Relaxed structures from a DFT study of Al on In's site in In2O3 (Ia-3)

They can include metastable forms and reference structures, such as a clean host or a free molecule. Learned potentials proposed many of the starting structures, and made any amorphous part.

A periodic cell (AlIn63O96), relaxed in HSE06:
160
Lattice="0 -10.157 -10.157 0 -10.157 10.157 -10.157 0 10.157" pbc="T T T"
In -2.139 -10.186 -7.671
O -0.96 -11.581 -6.462
O -1.417 -8.817 -6.089
In -2.539 -12.35 -5.093
In -0.001 -10.156 -5.085
In 0 -5.078 -5.079
O -1.421 -13.892 -4.112
O -3.657 -8.815 -4.114
O -4.112 -11.578 -3.735
O -1.349 -11.128 -3.677
O -0.971 -6.503 -3.739
In -0.002 -12.701 -2.888
In -2.193 -15.25 -2.539
In -2.888 -10.159 -2.544
In -2.196 -5.08 -2.545
In -5.093 -12.696 -2.194
In 0.001 -7.617 -2.193
In -0.029 -17.827 -2.14
O -3.735 -14.269 -1.421
O -6.461 -11.117 -1.424
O -1.346 -9.192 -1.423
O -0.962 -3.671 -1.352
O -0.971 -13.834 -1.349
O -4.109 -8.743 -1.347
O -1.424 -16.619 -0.96
O -3.677 -11.506 -0.971
O -1.417 -6.425 -0.969
In 0.001 -15.242 -0.002
In -2.544 -13.045 -0.003
In -7.67 -12.296 -0.029
In -5.085 -10.158 0.001
In 0 -10.157 0
In -2.54 -7.964 -0.001
In -5.078 -5.079 0
In -0.001 -5.072 0.001
In -2.508 -2.855 -0.012
Al 0 -0.001 -0.001
O -1.298 -1.27 0.824
O -3.641 -16.598 0.97
O -1.423 -11.503 0.964
O -6.486 -8.806 0.963
O -3.653 -6.418 0.971
O -0.824 -19.016 1.27
O -4.114 -13.814 1.342
O -6.089 -11.575 1.339
O -8.887 -10.982 1.298
O -0.964 -8.734 1.346
O -4.095 -3.644 1.337
O -1.346 -14.266 1.414
O -3.731 -9.189 1.417
O -6.428 -6.051 1.42
O -1.339 -4.068 1.417
In -0.001 -12.697 2.193
In -5.077 -7.612 2.195
In -2.883 -15.239 2.537
In -2.193 -10.156 2.54
In -7.302 -10.145 2.508
In -2.877 -5.065 2.533
In -5.092 -12.691 2.877
In -10.145 -7.648 2.854
In -5.074 -2.537 2.883
O -1.337 -16.219 3.644
O -3.716 -0.97 3.641
O -4.107 -16.656 3.735
O -6.421 -14.264 3.658
O -9.186 -13.798 3.716
O -0.968 -11.574 3.731
O -3.739 -11.128 3.653
O -8.805 -9.194 3.671
O -6.051 -8.737 3.728
O -4.101 -6.496 3.733
O -1.342 -6.043 3.657
O -6.423 -4.102 3.66
O -3.66 -13.891 4.102
O -6.513 -11.494 4.095
O -1.414 -8.81 4.108
O -8.737 -6.428 4.106
O -3.658 -3.736 4.107
In -2.534 -17.437 5.065
In -5.076 -15.233 5.08
In -7.62 -13.04 5.074
In -2.545 -12.353 5.077
In -5.078 -10.157 5.078
In -7.612 -7.961 5.08
In -2.536 -7.274 5.082
In -5.08 -5.08 5.076
In 0 -5.078 5.078
In -7.623 -2.877 5.091
In -5.078 0 5.078
O -6.499 -16.578 6.05
O -8.743 -11.504 6.048
O -1.42 -13.885 6.051
O -3.644 -8.82 6.062
O -6.496 -6.423 6.055
O -6.055 -13.818 6.423
O -4.106 -11.577 6.428
O -9.188 -8.74 6.425
O -0.97 -6.516 6.441
O -6.05 -3.658 6.421
O -6.441 -19.344 6.515
O -3.734 -16.212 6.496
O -8.815 -14.271 6.5
O -1.351 -11.12 6.485
O -6.418 -9.186 6.503
O -3.736 -6.05 6.498
O -8.82 -4.095 6.513
In -5.082 -17.777 7.274
In -0.012 -12.665 7.302
In -5.065 -7.623 7.28
In -7.28 -15.249 7.623
In -7.964 -10.158 7.617
In -2.854 -10.169 7.648
In -7.274 -5.075 7.62
In -5.08 -12.702 7.961
O -8.818 -16.246 8.739
O -3.728 -14.263 8.737
O -6.425 -11.125 8.739
O -8.81 -6.048 8.743
O -6.062 -16.67 8.82
O -9.192 -11.58 8.811
O -4.067 -8.739 8.817
O -6.043 -6.5 8.814
O -1.269 -9.333 8.859
O -9.333 -1.298 8.887
O -6.503 -13.896 9.186
O -3.671 -11.508 9.194
O -8.734 -8.811 9.192
O -6.515 -3.716 9.186
O -8.858 -19.044 9.332
In -7.648 -17.459 10.169
In -7.617 -12.35 10.158
In -5.072 -10.156 10.156
In -2.486 -8.018 10.186
In -7.613 -7.269 10.159
In -5.078 -5.079 10.157
O -8.739 -13.889 11.125
O -6.48 -8.808 11.128
O -8.733 -3.696 11.116
O -9.194 -16.643 11.508
O -6.048 -11.571 11.503
O -9.186 -6.48 11.506
O -8.811 -11.122 11.58
O -3.696 -9.198 11.581
O -6.422 -6.045 11.578
In -10.128 -2.486 12.296
In -5.064 -7.618 12.35
In -7.961 -15.234 12.701
In -7.269 -10.154 12.7
In -7.963 -5.064 12.696
In -10.154 -7.613 13.045
O -8.808 -9.186 13.834
O -9.186 -13.81 13.896
O -6.044 -8.736 13.892
O -6.5 -11.499 14.271
O -8.736 -6.422 14.269
In -10.155 -10.158 15.242
In -7.618 -7.964 15.25
O -8.739 -11.496 16.246
O -9.197 -8.733 16.618
In -8.017 -10.128 17.827

A periodic cell (AlIn63O96, charge +1, net moment 1 μB), relaxed in HSE06:
160
Lattice="0 -10.157 -10.157 0 -10.157 10.157 -10.157 0 10.157" pbc="T T T"
In -2.201 -10.149 -7.626
O -0.972 -11.574 -6.429
O -1.418 -8.814 -6.049
In -2.534 -12.35 -5.083
In -5.078 -10.155 -5.076
O -1.442 -13.905 -4.099
O -3.661 -8.811 -4.105
O -4.107 -11.581 -3.741
O -1.337 -11.129 -3.661
O -0.957 -6.499 -3.728
In 0 -12.696 -2.875
In -2.224 -15.263 -2.539
In -2.883 -10.159 -2.54
In -2.186 -5.072 -2.538
In -0.011 -17.765 -2.197
In -5.07 -12.708 -2.204
O -3.737 -14.272 -1.426
O -6.435 -11.174 -1.422
O -1.347 -9.183 -1.42
O -0.978 -13.82 -1.344
O -4.111 -8.742 -1.341
O -0.956 -3.661 -1.346
O -1.41 -16.572 -0.964
O -3.665 -11.509 -0.976
O -1.381 -6.422 -0.971
In -5.038 -15.259 -0.012
In -2.534 -13.039 0
In -7.617 -12.375 -0.009
In -5.081 -10.166 -0.001
In -0.007 -10.165 0.002
In -2.535 -7.961 0
In -2.54 -2.861 -0.009
O -3.648 -16.569 0.993
O -1.427 -11.498 0.972
O -6.508 -8.82 0.968
O -3.649 -6.415 0.968
O -1.433 -1.338 0.961
O -0.975 -18.889 1.342
O -4.105 -13.814 1.34
O -6.059 -11.59 1.338
O -4.098 -3.646 1.339
O -1.339 -14.263 1.426
O -8.821 -11.134 1.413
O -3.743 -9.184 1.419
O -0.977 -8.736 1.356
O -6.414 -6.052 1.419
O -1.336 -4.101 1.413
In 0 -12.696 2.194
In -5.078 -7.618 2.193
In 0 -2.539 2.193
In -7.283 -10.16 2.537
In -2.205 -10.154 2.541
In -2.874 -5.076 2.537
In -2.874 -15.224 2.552
In -5.079 -12.691 2.884
In -10.143 -7.623 2.893
In -0.014 -7.613 2.893
In -5.077 -2.544 2.884
O -6.421 -14.273 3.646
O -3.736 -0.962 3.645
O -4.105 -16.656 3.737
O -1.334 -16.21 3.663
O -9.186 -13.818 3.728
O -0.974 -11.576 3.73
O -3.746 -11.109 3.674
O -8.804 -9.181 3.668
O -6.053 -8.73 3.749
O -4.103 -6.505 3.749
O -1.353 -6.054 3.668
O -6.411 -4.127 3.674
O -3.661 -13.887 4.108
O -6.502 -11.492 4.116
O -1.456 -8.818 4.138
O -8.701 -6.417 4.138
O -3.654 -3.743 4.116
In -2.534 -17.432 5.085
In -5.079 -15.237 5.081
In 0 -15.236 5.072
In -7.623 -13.043 5.074
In -2.538 -12.353 5.063
In -10.147 -10.161 5.077
In 0.001 -10.157 5.071
In -5.104 -10.138 5.1
In -7.591 -7.952 5.106
In -2.566 -7.284 5.107
In -5.053 -5.098 5.1
In -0.01 -5.074 5.077
In -7.618 -2.883 5.063
O -1.416 -13.885 6.046
O -6.496 -16.581 6.052
O -8.715 -11.488 6.058
O -3.774 -8.738 6.159
O -6.382 -6.498 6.157
O -6.05 -13.812 6.416
O -4.115 -11.566 6.41
O -9.157 -8.735 6.424
O -1 -6.501 6.424
O -6.041 -3.67 6.411
O -6.43 -19.349 6.508
O -3.727 -16.201 6.508
O -8.82 -14.264 6.497
O -1.347 -11.121 6.487
O -8.808 -4.115 6.488
O -6.333 -9.061 6.6
O -3.824 -6.174 6.599
Al -5.079 -7.617 7.173
In -5.078 -17.775 7.278
In 0.001 -12.697 7.265
In -7.274 -15.233 7.617
In -2.889 -10.157 7.558
In -7.933 -10.13 7.618
In -7.266 -5.081 7.559
In -5.087 -12.684 7.953
In -10.146 -7.627 7.96
O -8.81 -16.209 8.737
O -3.722 -14.218 8.735
O -6.42 -11.12 8.731
O -1.45 -9.16 8.735
O -4.325 -8.45 8.747
O -5.836 -6.78 8.746
O -8.708 -6.074 8.734
O -6.046 -16.65 8.816
O -9.178 -11.573 8.813
O -9.2 -1.417 8.811
O -8.777 -18.97 9.186
O -6.492 -13.883 9.181
O -3.664 -11.401 9.158
O -8.747 -8.82 9.193
O -6.493 -3.834 9.159
In -5.119 -10.134 10.146
In -7.622 -17.431 10.157
In -10.149 -15.227 10.159
In -5.075 -15.226 10.156
In -7.623 -12.353 10.157
In -0.019 -10.157 10.157
In -2.542 -7.922 10.164
In -7.614 -7.313 10.163
In -10.138 -5.079 10.157
O -8.729 -13.895 11.129
O -6.509 -8.824 11.15
O -8.724 -3.741 11.118
O -9.18 -16.656 11.513
O -6.052 -11.579 11.497
O -3.739 -9.174 11.512
O -9.181 -6.504 11.499
O -6.418 -6.061 11.513
O -8.817 -11.129 11.582
In -5.079 -7.618 12.358
In -7.951 -15.238 12.698
In -7.283 -10.168 12.709
In -7.956 -5.087 12.688
O -8.823 -9.182 13.82
O -9.183 -13.817 13.887
O -6.051 -8.736 13.894
O -6.495 -11.505 14.265
O -8.739 -6.422 14.264
In -7.623 -7.96 15.242
O -8.74 -11.508 16.203
O -9.199 -8.737 16.586
In -7.971 -10.163 17.776

A periodic cell (AlIn63O96), relaxed in HSE06:
160
Lattice="0 -10.157 -10.157 0 -10.157 10.157 -10.157 0 10.157" pbc="T T T"
In -2.199 -10.149 -7.632
O -0.97 -11.575 -6.424
O -1.421 -8.814 -6.049
In -2.536 -12.352 -5.08
O -1.438 -13.905 -4.097
O -3.659 -8.811 -4.11
O -4.108 -11.576 -3.737
O -1.338 -11.129 -3.659
O -0.966 -6.501 -3.731
In 0 -12.697 -2.873
In -2.223 -15.266 -2.534
In -2.884 -10.158 -2.54
In -2.189 -5.076 -2.538
In -0.004 -17.772 -2.193
In -5.079 -12.699 -2.197
O -3.73 -14.255 -1.428
O -6.427 -11.14 -1.42
O -1.346 -9.186 -1.42
O -0.974 -13.82 -1.341
O -4.11 -8.737 -1.344
O -0.965 -3.66 -1.343
O -1.412 -16.578 -0.966
O -3.662 -11.5 -0.971
O -1.41 -6.424 -0.97
In -2.54 -13.042 0.003
In -7.615 -12.366 -0.005
In -5.081 -10.159 0.003
In -0.002 -10.161 0.003
In -2.539 -7.963 0.002
In -5.075 -5.077 0.003
In -2.542 -2.87 -0.005
O -3.655 -16.581 0.96
O -1.425 -11.5 0.975
O -6.501 -8.814 0.976
O -3.655 -6.422 0.976
O -1.423 -1.343 0.968
O -0.98 -18.887 1.339
O -4.111 -13.825 1.337
O -6.053 -11.58 1.347
O -4.103 -3.656 1.347
O -1.341 -14.265 1.425
O -8.815 -11.13 1.417
O -3.74 -9.185 1.423
O -0.976 -8.738 1.353
O -6.416 -6.052 1.423
O -1.341 -4.107 1.417
In 0 -12.697 2.199
In -5.078 -7.618 2.203
In 0 -2.54 2.194
In -2.885 -15.233 2.535
In -7.28 -10.159 2.544
In -2.201 -10.156 2.547
In -2.877 -5.077 2.544
In -5.073 -12.691 2.884
In -10.15 -7.622 2.887
In -0.006 -7.614 2.887
In -5.083 -2.545 2.884
O -6.423 -14.267 3.648
O -3.733 -0.969 3.648
O -4.109 -16.656 3.723
O -1.34 -16.205 3.66
O -9.186 -13.818 3.733
O -0.974 -11.578 3.736
O -3.744 -11.11 3.673
O -8.806 -9.18 3.67
O -6.06 -8.736 3.746
O -4.096 -6.5 3.746
O -1.35 -6.055 3.67
O -6.412 -4.125 3.674
O -3.658 -13.886 4.11
O -6.499 -11.49 4.125
O -1.44 -8.815 4.129
O -8.716 -6.421 4.128
O -3.658 -3.746 4.125
In -2.537 -17.428 5.076
In -5.079 -15.235 5.074
In -7.621 -13.041 5.077
In -2.547 -12.34 5.084
In -10.147 -10.158 5.079
In -0.006 -10.157 5.082
In -5.101 -10.123 5.111
In -7.586 -7.947 5.111
In -2.571 -7.289 5.111
In -10.15 -5.079 5.082
In -5.055 -5.113 5.111
In -0.009 -5.079 5.079
In -7.61 -2.896 5.084
O -6.497 -16.582 6.046
O -1.414 -13.883 6.051
O -8.718 -11.489 6.06
O -3.782 -8.729 6.092
O -6.374 -6.508 6.091
O -6.049 -13.817 6.42
O -4.125 -11.56 6.42
O -9.163 -8.733 6.422
O -0.993 -6.504 6.422
O -6.031 -3.676 6.421
O -6.426 -19.348 6.496
O -3.73 -16.202 6.496
O -8.818 -14.264 6.498
O -1.366 -11.108 6.501
O -8.79 -4.129 6.502
O -6.337 -9.055 6.637
O -3.819 -6.181 6.637
In -5.078 -17.775 7.271
In 0 -12.697 7.271
Al -5.078 -7.618 7.275
In -7.272 -15.235 7.617
In -7.933 -10.128 7.623
In -2.931 -10.107 7.593
In -7.225 -5.13 7.592
In -5.077 -12.694 7.961
In -10.152 -7.621 7.963
O -8.81 -16.207 8.737
O -3.729 -14.253 8.737
O -6.426 -11.138 8.729
O -1.376 -9.178 8.731
O -4.195 -8.633 8.686
O -5.961 -6.603 8.685
O -8.78 -6.058 8.731
O -6.046 -16.656 8.813
O -9.182 -11.573 8.815
O -9.191 -1.419 8.813
O -8.746 -18.969 9.187
O -6.494 -13.893 9.187
O -3.663 -11.467 9.175
O -8.744 -8.815 9.191
O -6.493 -3.769 9.176
In -5.097 -10.119 10.104
In -2.57 -7.956 10.111
In -7.586 -7.28 10.111
In -5.059 -5.117 10.104
In -7.617 -17.43 10.16
In -10.154 -15.233 10.16
In -7.616 -12.352 10.16
In -0.01 -10.153 10.156
In -10.146 -5.084 10.156
O -8.731 -13.893 11.132
O -6.501 -8.812 11.117
O -8.733 -3.737 11.125
O -9.18 -16.655 11.51
O -6.045 -11.568 11.494
O -3.738 -9.183 11.523
O -9.176 -6.506 11.496
O -6.418 -6.053 11.522
O -8.816 -11.128 11.582
In -5.078 -7.618 12.336
In -7.954 -15.237 12.704
In -7.271 -10.161 12.692
In -7.957 -5.087 12.682
O -8.816 -9.188 13.817
O -9.183 -13.815 13.894
O -6.047 -8.737 13.88
O -6.499 -11.507 14.267
O -8.736 -6.421 14.264
In -5.078 -10.158 15.231
In -7.619 -7.965 15.233
O -8.742 -11.51 16.207
O -9.189 -8.736 16.583
In -7.967 -10.16 17.775

A periodic cell (AlIn63O96, charge +1, net moment 1 μB), relaxed in HSE06:
160
Lattice="0 -10.157 -10.157 0 -10.157 10.157 -10.157 0 10.157" pbc="T T T"
In -2.163 -10.223 -7.703
O -0.964 -11.581 -6.471
O -1.418 -8.809 -6.194
In -2.54 -12.353 -5.096
In -0.001 -10.16 -5.11
O -1.42 -13.889 -4.111
O -3.636 -8.814 -4.133
O -0.973 -6.499 -3.753
O -4.106 -11.575 -3.741
O -1.344 -11.119 -3.695
In -0.003 -12.701 -2.891
In -2.879 -10.158 -2.55
In -2.195 -15.247 -2.546
In -2.198 -5.08 -2.546
In -5.081 -12.699 -2.201
In -0.002 -7.62 -2.202
O -3.731 -14.276 -1.418
O -6.449 -11.127 -1.425
O -1.342 -9.195 -1.423
O -4.103 -8.745 -1.356
O -0.971 -13.851 -1.348
O -0.961 -3.673 -1.348
O -1.413 -16.667 -0.973
O -3.666 -11.509 -0.978
O -1.418 -6.428 -0.978
In -5.092 -15.221 0.002
In 0 -15.234 0.009
In -2.543 -13.043 0
In -7.641 -12.317 -0.02
Al -10.068 -10.234 0.019
In -5.074 -10.161 -0.005
In -0.002 -10.157 0.002
In -2.538 -7.964 -0.003
In -5.077 -5.08 0.004
In -2.509 -2.87 -0.011
O -1.281 -1.3 0.837
O -3.661 -16.571 0.984
O -1.423 -11.506 0.983
O -6.476 -8.81 0.962
O -3.655 -6.42 0.971
O -0.846 -19.031 1.102
O -4.116 -13.806 1.345
O -6.084 -11.574 1.338
O -8.876 -10.986 1.307
O -4.094 -3.645 1.337
O -1.349 -14.268 1.416
O -3.73 -9.19 1.416
O -0.966 -8.735 1.35
O -6.434 -6.053 1.422
O -1.338 -4.087 1.417
In -0.005 -12.691 2.206
In -5.072 -7.613 2.196
In -2.889 -15.217 2.549
In -2.195 -10.151 2.546
In -7.293 -10.139 2.506
In -2.877 -5.072 2.536
In -5.095 -12.688 2.88
In -10.138 -7.62 2.854
In -5.081 -2.544 2.884
O -1.338 -16.206 3.642
O -8.82 -9.18 3.64
O -3.722 -0.977 3.629
O -4.11 -16.648 3.733
O -6.422 -14.262 3.66
O -9.186 -13.803 3.721
O -3.743 -11.122 3.661
O -6.064 -8.729 3.728
O -4.103 -6.5 3.736
O -1.342 -6.046 3.665
O -6.425 -4.1 3.664
O -0.976 -11.571 3.766
O -3.663 -13.884 4.109
O -6.522 -11.49 4.09
O -1.416 -8.81 4.119
O -8.74 -6.418 4.104
O -3.658 -3.738 4.106
In -2.533 -17.434 5.047
In -10.155 -15.235 5.079
In -5.08 -15.23 5.084
In -0.001 -15.221 5.083
In -7.622 -13.04 5.076
In -2.551 -12.347 5.08
In -5.098 -10.153 5.066
In 0 -10.144 5.098
In -7.621 -7.954 5.078
In -2.537 -7.274 5.083
In -5.08 -5.078 5.074
In -7.624 -2.871 5.098
In -5.073 -0.001 5.074
O -8.744 -11.502 6.041
O -6.497 -16.578 6.052
O -1.418 -13.855 6.061
O -3.663 -8.822 6.06
O -6.5 -6.42 6.051
O -6.057 -13.815 6.425
O -4.124 -11.59 6.421
O -9.2 -8.741 6.403
O -0.962 -6.514 6.449
O -6.048 -3.659 6.422
O -6.429 -19.341 6.51
O -3.731 -16.21 6.49
O -8.815 -14.273 6.503
O -6.423 -9.183 6.506
O -3.732 -6.054 6.496
O -8.82 -4.09 6.517
O -1.352 -11.061 6.565
In -5.072 -17.774 7.27
In -0.006 -12.667 7.317
In -5.074 -7.613 7.269
In -7.27 -15.241 7.622
In -7.972 -10.16 7.612
In -2.949 -10.199 7.624
In -7.274 -5.077 7.617
In -10.111 -17.77 8.01
In -5.094 -12.713 7.972
O -3.729 -14.26 8.736
O -6.424 -11.12 8.741
O -8.808 -6.053 8.737
O -6.057 -16.667 8.818
O -8.803 -16.222 8.76
O -9.196 -11.585 8.812
O -4.022 -8.736 8.813
O -6.034 -6.51 8.817
O -1.197 -9.438 8.911
O -9.306 -1.312 8.902
O -6.506 -13.895 9.194
O -3.679 -11.506 9.204
O -8.735 -8.815 9.182
O -6.511 -3.724 9.181
O -8.83 -19.044 9.314
In -7.627 -17.46 10.173
In -7.625 -12.351 10.161
In -5.085 -10.163 10.171
In -2.565 -7.948 10.2
In -7.617 -7.274 10.154
In -10.155 -5.082 10.156
O -8.742 -13.892 11.136
O -6.479 -8.808 11.128
O -8.728 -3.699 11.12
O -9.206 -16.659 11.505
O -6.056 -11.574 11.509
O -9.184 -6.485 11.504
O -8.816 -11.123 11.584
O -3.7 -9.183 11.579
O -6.427 -6.044 11.575
In -10.13 -2.516 12.307
In -5.088 -7.606 12.366
In -7.958 -15.227 12.705
In -7.276 -10.159 12.708
In -7.963 -5.069 12.699
In -10.154 -7.613 13.046
O -8.81 -9.186 13.844
O -9.188 -13.803 13.902
O -6.047 -8.738 13.893
O -6.503 -11.498 14.277
O -8.735 -6.424 14.27
In -7.611 -7.96 15.247
O -8.753 -11.491 16.258
O -9.191 -8.728 16.63
In -7.99 -10.131 17.822
